Relaxed surfaces of CdF2O2H4 (I-4m2)

Miller indices refer to the conventional cell with roughly a = 4.4 Å, c = 8.0 Å. A slab's termination, or an adsorbate's site, needn't be the most stable one. Unless it was free, the lattice is the bulk crystal's, which may come from another functional.

A (100) slab (5 Cd, 10 F, 20 H and 10 O atoms), relaxed in r2SCAN+rVV10:
45
Lattice="4.4579 0 0 0 8.2306 0 0 0 24.8911" pbc="T T F"
O 0.35 1.942 7.487
O 0.264 5.871 7.487
H 1.066 5.308 7.629
H 3.905 5.339 7.642
H 4.024 2.468 7.705
H 1.102 2.438 7.848
F 2.465 4.463 7.973
F 2.584 7.944 7.984
Cd 0.359 7.965 8.124
H 2.466 7.06 9.358
O 2.268 2.051 9.817
H 3.061 1.5 9.984
H 1.481 1.545 10.096
O 2.058 6.562 10.101
F 0.018 0.566 10.16
Cd 2.325 4.299 10.159
F 0.087 3.913 10.295
H 2.195 7.079 10.922
H 0.048 2.969 11.581
H 0.805 5.629 12.345
Cd 0.012 0.187 12.382
O 0.012 2.391 12.382
F 2.241 4.738 12.382
H 3.677 5.629 12.419
O 0.012 6.201 12.382
F 2.241 8.004 12.382
H 4.434 2.969 13.183
H 2.288 7.079 13.843
F 4.395 3.913 14.469
F 0.006 0.566 14.605
Cd 2.158 4.299 14.605
H 3.001 1.545 14.668
O 2.424 6.562 14.663
H 1.421 1.5 14.78
O 2.214 2.051 14.947
H 2.016 7.06 15.406
Cd 4.124 7.965 16.641
F 2.017 4.463 16.791
F 1.898 7.944 16.781
H 3.38 2.438 16.916
H 0.458 2.468 17.059
H 0.577 5.339 17.122
H 3.417 5.308 17.135
O 4.133 1.942 17.277
O 4.218 5.871 17.277

A (114) slab (6 Cd, 12 F, 24 H and 12 O atoms), relaxed in r2SCAN+rVV10:
54
Lattice="6.3044 0 0 3.1522 7.5287 0 0 0 28.2749" pbc="T T F"
H 6.671 2.488 8.626
O 5.88 3.043 8.664
H 3.21 1.055 8.906
H 5.19 2.447 9.01
O 3.954 0.942 9.507
F 7.698 6.013 9.466
H 7.348 7.489 9.48
F 1.763 2.654 10.169
Cd 6.698 4.313 10.447
H 2.519 5.796 10.602
F 4.658 3.499 11.146
H 3.567 4.757 11.247
O 2.873 5.424 11.449
Cd 3.208 1.794 11.538
O 6.028 5.97 11.755
H 6.755 6.587 12.002
F 4.636 0.31 12.306
H 5.628 3.04 12.48
H 5.616 5.651 12.587
F 1.512 0.847 12.772
H 6.931 2.239 12.906
O 6.48 3.115 12.957
Cd 3.166 6.762 13.241
O 3.124 3.053 13.404
H 3.68 3.832 13.6
F 4.668 5.187 13.857
H 2.603 0.493 14.076
H 2.603 2.836 14.199
F 7.82 5.671 14.418
H 6.832 7.025 14.675
O 3.124 0.276 14.871
Cd 6.318 4.096 15.034
O 0.176 0.214 15.318
H 0.626 1.09 15.369
F 1.512 2.482 15.503
H 2.464 5.207 15.688
H 5.628 0.288 15.795
F 4.636 3.019 15.969
H 3.602 4.27 16.272
O 2.876 4.887 16.52
Cd 3.208 1.534 16.737
O 6.025 5.434 16.826
H 6.719 6.1 17.028
F 7.81 7.358 17.129
H 5.671 5.061 17.673
Cd 3.545 6.545 17.828
F 1.763 0.675 18.106
O 3.954 2.386 18.768
H 4.196 3.368 18.795
F 4.546 4.844 18.809
H 5.19 0.881 19.265
H 3.21 2.274 19.369
O 5.88 0.286 19.611
H 0.366 0.841 19.649

A (101) slab (6 Cd, 12 F, 24 H and 12 O atoms), relaxed in r2SCAN+rVV10 with the first 22 atoms held:
54
Lattice="5.1838 0 0 -1.3502 8.0495 0 0 0 26.1396" pbc="T T F"
H 3.784 3.135 10.978
H 0.517 7.16 10.978
F 4.558 0.298 11.11
F 1.29 4.323 11.11
H 0.714 1.245 11.545
H 1.4 2.686 11.545
H 2.63 5.27 11.545
H 3.316 6.71 11.545
O 1.505 1.752 11.813
O 3.421 5.777 11.813
F 3.893 3.083 12.671
F 0.626 7.108 12.671
Cd 3.267 0.913 12.871
Cd 0 4.938 12.871
H 2.553 3.722 13.495
H -0.714 7.746 13.495
O 5.029 0.074 13.928
O 1.762 4.098 13.928
H 5.134 0.024 14.898
H 1.867 4.048 14.898
F 2.641 1.211 15.03
F -0.626 5.236 15.03
H 0.011 4.418 6.93
O 0.734 4.914 7.322
H 0.485 5.895 7.314
F 0.103 7.365 7.319
H 2.682 0.284 7.699
O 3.338 0.924 8.093
H 2.886 1.275 8.875
Cd -1.298 8.024 8.875
F 0.734 2.221 8.95
Cd 1.916 4.091 9.011
F 2.633 6.151 8.975
H 4.539 2.793 9.607
H 1.269 6.848 9.612
O 3.684 3.101 9.996
O 0.452 7.219 10.009
H 0.722 6.164 15.39
O 1.58 6.632 15.437
H 1.403 7.588 15.39
H 3.921 2.192 15.58
H 4.559 3.658 15.572
O 4.56 2.783 16.031
F -1.148 8.029 16.5
Cd 1.302 1.865 16.638
F 1.901 4.01 16.616
Cd 3.176 5.966 16.847
H 0.367 4.691 17.397
O -0.201 5.256 17.951
H 0.447 5.954 18.238
H 2.8 0.172 18.343
O 2.507 1.153 18.329
F 1.814 6.813 18.371
H 3.275 1.685 18.553

A (112) slab (5 Cd, 10 F, 20 H and 10 O atoms), relaxed in r2SCAN+rVV10 with the first 21 atoms held:
45
Lattice="5.1838 0 0 0 6.3044 0 0 0 28.6715" pbc="T T F"
H 3.218 0.564 11.472
Cd 4.617 3.152 11.833
H 0.833 0.564 12.195
F 3.327 1.576 12.83
O 0.938 0 12.986
H 1.987 2.588 13.079
H 0.147 5.74 13.09
O 1.196 3.152 13.183
F 3.991 4.728 13.339
H 1.301 3.716 13.974
Cd 2.7 0 14.336
H 4.1 3.716 14.697
F 1.41 4.728 15.333
O 4.205 3.152 15.488
H 3.414 2.588 15.593
H 0.07 5.74 15.581
O 4.463 0 15.686
F 2.074 1.576 15.841
H 4.568 0.564 16.477
Cd 0.784 3.152 16.838
H 2.183 0.564 17.2
O 4.7 0.491 8.291
H 4.023 6.064 8.263
F 2.801 4.974 8.421
H 4.296 1.185 8.836
Cd 1.316 6.141 9.423
H 3.022 3.669 9.454
O 3.124 2.903 10.076
H 2.23 2.588 10.316
F 0.029 4.786 10.521
H 3.889 5.687 10.638
O 3.1 6.268 10.72
F 0.777 1.608 10.79
F 4.624 1.608 17.882
H 1.512 5.687 18.034
O 2.301 6.268 17.952
F 0.188 4.786 18.15
H 3.171 2.588 18.356
O 2.277 2.903 18.596
H 2.379 3.669 19.217
Cd 4.085 6.141 19.249
H 1.105 1.185 19.836
F 2.6 4.974 20.251
O 0.701 0.491 20.381
H 1.378 6.064 20.408

A (110) slab (16 Cd, 32 F, 64 H and 32 O atoms), relaxed in r2SCAN+rVV10:
144
Lattice="10.3677 0 0 2.7005 10.0098 0 0 0 26.9888" pbc="T T F"
F 9.311 1.593 7.535
F 5.482 6.606 7.542
H 9.899 3.111 7.716
H 6.066 8.125 7.716
O 10.148 4.064 7.835
O 6.312 9.08 7.83
F 2.536 2.962 7.874
F 9.066 7.965 7.883
H 4.036 3.242 8.042
H 10.567 8.244 8.046
H 7.867 1.34 8.062
H 9.361 4.56 8.142
H 4.038 6.347 8.066
H 5.525 9.575 8.138
H 2.018 1.625 8.437
O 4.978 3.271 8.376
H 8.553 6.626 8.439
O 11.512 8.272 8.375
O 7.16 1.122 8.736
O 3.33 6.125 8.739
O 1.761 0.73 8.824
Cd 1.622 4.7 8.808
O 8.297 5.729 8.824
Cd 8.152 9.706 8.811
Cd 9.937 0.061 8.909
Cd 6.104 5.069 8.912
H 4.954 2.635 9.122
H 11.491 7.634 9.119
H 7.08 1.935 9.275
H 3.249 6.937 9.28
H 1.999 0.75 9.771
H 8.537 5.748 9.77
F 4.66 1.366 10.216
F 7.122 3.406 10.226
F 11.199 6.368 10.215
F 3.292 8.408 10.225
F 9.776 1.484 10.547
F 5.945 6.487 10.554
F 2.051 3.664 10.684
F 8.585 8.672 10.687
H 12.417 8.694 11.249
H 5.934 1.169 11.314
H 0.757 1.351 11.348
H 5.879 3.691 11.253
H 2.104 6.172 11.314
H 7.296 6.355 11.348
H 11.014 3.752 11.405
H 7.18 8.759 11.407
O 11.554 8.946 11.645
O 1.651 1.058 11.659
O 5.017 3.94 11.651
O 8.19 6.062 11.657
O 10.135 3.935 11.814
O 6.3 8.943 11.814
Cd 3.427 2.416 11.888
Cd 8.406 2.529 11.895
Cd 9.965 7.422 11.885
Cd 4.574 7.534 11.899
O 6.569 1.224 12.059
O 2.737 6.228 12.061
H 1.511 0.342 12.318
H 5.169 4.646 12.315
H 8.051 5.346 12.316
H 11.708 9.651 12.31
H 6.636 0.328 12.44
H 2.804 5.332 12.443
H 10.265 4.627 12.489
H 6.429 9.633 12.49
F 9.097 0.931 13.386
F 7.789 4.102 13.388
F 5.259 5.935 13.39
F 3.956 9.109 13.391
F 3.881 0.966 13.528
F 2.77 3.884 13.525
F 10.416 5.972 13.525
F 9.309 8.89 13.523
H 7.759 1.134 14.422
H 3.925 6.136 14.427
H 9.196 3.757 14.471
H 5.364 8.76 14.472
H 2.616 1.217 14.605
H 4.041 3.809 14.595
H 9.15 6.219 14.601
H 10.577 8.818 14.595
O 10.042 3.46 14.856
O 6.211 8.462 14.854
Cd 10.378 0.117 15.028
Cd 1.414 4.895 15.016
Cd 6.544 5.117 15.027
Cd 7.952 9.895 15.016
O 7.057 1.19 15.097
O 3.224 6.193 15.103
O 1.895 1.254 15.27
O 4.769 3.757 15.253
O 8.428 6.256 15.265
O 11.304 8.768 15.255
H 7.111 2.085 15.507
H 3.275 7.091 15.508
H 4.819 2.818 15.565
H 9.823 2.863 15.601
H 11.353 7.829 15.567
H 5.993 7.864 15.598
H 1.876 2.153 15.663
H 8.413 7.153 15.663
F 7.39 3.465 16.232
F 3.559 8.471 16.227
F 4.599 1.481 16.363
F 11.128 6.492 16.361
F 9.681 1.582 16.699
F 1.925 3.429 16.689
F 5.85 6.582 16.697
F 8.463 8.429 16.689
H 4.565 4.174 17.143
H 11.094 9.186 17.145
H 10.863 3.77 17.636
H 7.032 8.771 17.637
H 0.614 1.534 17.794
H 7.151 6.536 17.793
Cd 3.265 2.007 17.999
Cd 9.801 7.014 18.003
Cd 8.278 2.781 18.107
O 4.482 3.949 18.089
Cd 4.446 7.782 18.102
O 11.013 8.959 18.09
O 10.1 4.059 18.178
O 6.267 9.06 18.177
O 1.236 1.389 18.538
H 5.413 3.963 18.477
O 7.772 6.394 18.539
H 11.945 8.972 18.476
H 7.46 0.28 18.773
H 3.633 5.28 18.774
H 0.964 0.484 18.868
H 10.498 4.685 18.85
H 7.498 5.491 18.873
H 6.662 9.687 18.85
F 6.839 4.115 19.042
F 3.006 9.118 19.034
O 7.187 1.169 19.081
O 3.36 6.17 19.082
H 6.201 1.178 19.198
H 2.375 6.181 19.197
F 4.582 1.007 19.375
F 11.123 6.013 19.372
